Relaxed structures from a DFT study of interstitial O in amorphous In-Ga-Zn oxide (In:Ga:Zn = 2:1:1)

They can include metastable forms and reference structures, such as a clean host or a free molecule. Learned potentials proposed many of the starting structures, and made any amorphous part.

A periodic cell (Ga18In36O100Zn18, charge -2), relaxed in HSE06:
172
Lattice="13.1901 0 0 0 13.1901 0 0 0 13.1901" pbc="T T T"
O 6.448 4.067 0
O 1.96 1.391 0.095
In 6.997 2.089 0.19
O 4.352 6.525 0.236
O 10.957 1.697 0.328
O 1.283 10.342 0.32
O 2.833 4.285 0.361
O 10.008 11.462 0.384
Ga 9.239 4.865 0.521
In 5.699 11.558 0.593
O 11.066 4.936 0.671
In 9.772 9.518 0.659
Zn 4.723 4.522 0.798
O 4.776 2.279 1.007
Zn 7.069 7.284 1.021
O 0.118 3.3 1.141
O 11.796 8.87 1.054
O 4.244 10.09 1.067
Ga 1.95 2.957 1.175
O 8.63 3.212 1.252
O 1.93 7.217 1.333
In 3.864 8.105 1.624
In 0.589 11.888 1.648
Zn 12.376 1.639 1.66
Zn 9.776 1.786 1.932
O 8.242 5.796 1.862
O 8.488 8.514 1.908
O 7.14 1.048 2.063
O 7.145 11.289 2.092
O 4.5 12.865 2.052
Ga 5.313 1.275 2.432
O 5.799 7.868 2.528
In 11.882 4.617 2.553
O 5.526 4.666 2.692
O 9.762 0.033 2.769
In 7.441 4.01 2.829
Zn 6.918 9.501 2.828
Ga 7.998 12.75 2.82
O 13.171 0.412 2.888
O 2.522 2.553 2.856
Ga 12.023 9.162 2.901
O 12.3 10.967 2.862
O 11.147 2.738 3.017
O 2.007 11.419 3.004
In 1.598 6.779 3.332
In 9.098 7.057 3.399
O 2.962 8.446 3.473
Ga 3.606 12.122 3.456
O 0.405 5.02 3.595
O 10.771 5.92 3.748
O 13.143 8.014 3.736
O 3.295 5.695 3.803
In 11.472 12.636 3.914
Zn 1.443 1.397 3.964
O 5.325 2.09 4.024
In 3.911 3.728 3.993
O 10.501 8.649 3.95
In 5.293 6.438 4.05
O 4.685 10.848 4.241
O 8.261 2.968 4.368
O 7.556 12.925 4.628
O 7.489 6.763 4.731
O 7.426 9.816 4.67
O 2.773 0.065 4.756
Zn 10.207 2.734 4.762
Ga 3.665 9.37 4.84
Zn 1.326 11.699 4.817
Zn 9.346 9.733 5.09
In 11.877 7.175 5.186
O 10.397 11.302 5.274
O 10.742 0.901 5.388
In 6.797 1.808 5.452
O 0.648 2.21 5.511
In 0.275 4.207 5.517
O 5.343 4.951 5.542
O 4.736 7.962 5.511
In 6.233 11.445 5.544
O 12.931 12.32 5.641
O 2.33 10.294 5.715
O 3.338 2.966 5.836
O 11.46 3.703 5.948
O 0.316 6.147 6.21
In 6.913 8.391 6.163
In 9.238 12.842 6.159
Zn 12.445 1.176 6.343
O 5.38 0.122 6.396
Zn 7.146 5.171 6.403
In 3.397 0.951 6.62
O 10.585 6.503 6.662
O 12.247 8.802 6.678
In 11.933 10.851 6.778
O 8.854 9.041 6.916
O 8.053 1.131 7.027
Ga 4.528 3.788 7.024
O 8.767 4.285 7.021
O 5.568 9.98 6.959
O 6.316 3.156 7.076
Ga 10.518 4.748 7.112
O 7.724 11.641 7.108
In 4.28 7.151 7.399
O 6.507 6.834 7.482
Zn 0.535 7.618 7.466
In 2.128 10.516 7.694
Zn 10.067 7.828 7.849
O 2.368 8.263 7.757
O 10.429 11.952 7.948
O 3.882 5.237 8.013
O 2.481 12.706 7.962
In 6.58 13.116 8.111
O 3.998 2.264 8.183
O 12.643 1.143 8.254
In 8.065 2.783 8.351
O 0.152 10.942 8.408
In 8.77 10.451 8.54
O 11.235 4.458 8.822
Zn 0.633 12.973 8.811
O 9.883 1.758 9.001
In 5.308 10.049 9.01
O 4.622 8.133 9.221
Zn 7.025 7.298 9.311
O 10.542 9.278 9.271
Ga 10.008 13.171 9.296
In 11.809 2.548 9.498
O 9.012 6.994 9.458
O 0.361 7.888 9.5
O 3.098 10.41 9.506
O 6.594 1.386 9.603
O 7.261 9.351 9.598
O 5.431 12.055 9.555
Zn 12.509 9.659 9.679
O 8.43 12.268 9.68
Ga 4.875 2.172 9.763
O 8.079 4.162 9.82
Zn 4.161 5.266 9.917
In 2.58 8.288 9.976
In 3.296 12.426 10.147
In 9.843 5.123 10.322
O 5.082 3.751 10.591
Ga 9.996 8.085 10.621
O 1.263 12.86 10.629
O 5.872 6.409 10.655
O 3.818 1.128 10.813
O 10.884 0.171 10.939
O 3.063 6.46 10.935
Ga 13.007 6.781 10.932
O 11.199 6.741 10.973
In 7.059 12.911 11.123
O 13.093 2.257 11.22
O 10.666 3.316 11.282
In 6.839 4.717 11.319
Zn 7.36 9.401 11.613
O 12.235 10.099 11.579
O 0.407 5.222 11.691
O 3.553 8.897 11.808
Ga 0.766 0.816 11.948
Ga 10.1 1.635 11.921
Ga 4.856 7.444 11.881
O 8.332 1.283 11.997
O 9.2 8.868 12
O 8.715 5.489 12.115
O 0.763 7.825 12.114
O 6.845 11.128 12.143
In 11.448 11.894 12.287
O 3.608 11.969 12.299
In 12.341 3.788 12.525
O 6.36 8.189 12.703
O 5.925 0.335 12.777
In 2.117 6.093 12.803
In 3.907 0.876 12.859
Ga 3.04 10.325 12.87
Ga 13.141 9.184 12.955
O 13.007 12.918 13.187
